Relaxed crystal structures

CrVO3 (P63/mmc), relaxed in r2SCAN+U:
{"group": "P6_3/mmc", "cell": {"a": 3.18, "c": 11.889}, "sites": [["Cr", "2a", 0, 0, 0], ["V", "2c", "1/3", "2/3", 0.25], ["O", "2b", 0, 0, 0.25], ["O", "4f", "1/3", "2/3", 0.0793]]}

CrVO3 (R3m), relaxed in r2SCAN+U:
{"group": "R3m", "cell": {"a": 3.177, "c": 17.863}, "sites": [["Cr", "3a", 0, 0, 0], ["V", "3a", 0, 0, 0.5001], ["O", "3a", 0, 0, 0.1651], ["O", "3a", 0, 0, 0.3855], ["O", "3a", 0, 0, 0.6133]]}

CrVO3 (Cmcm), relaxed in r2SCAN+U:
{"group": "Cmcm", "cell": {"a": 3.039, "b": 5.856, "c": 11.715}, "sites": [["Cr", "4c", 0, 0.3468, 0.25], ["V", "4a", 0, 0, 0], ["O", "4c", 0, 0.0336, 0.25], ["O", "8f", 0, 0.3364, 0.0807]]}

CrVO3 (P21/m), relaxed in r2SCAN+U:
{"group": "P2_1/m", "cell": {"a": 4.79, "b": 9.671, "c": 4.894, "beta": 118.95}, "sites": [["Cr", "4f", 0.1695, 0.0191, 0.3319], ["V", "2e", 0.5142, 0.25, 0.0041], ["V", "2e", 0.844, 0.25, 0.6676], ["O", "4f", 0.1494, 0.1196, 0.9751], ["O", "4f", 0.1823, 0.6187, 0.6533], ["O", "4f", 0.4785, 0.6199, 0.327]]}
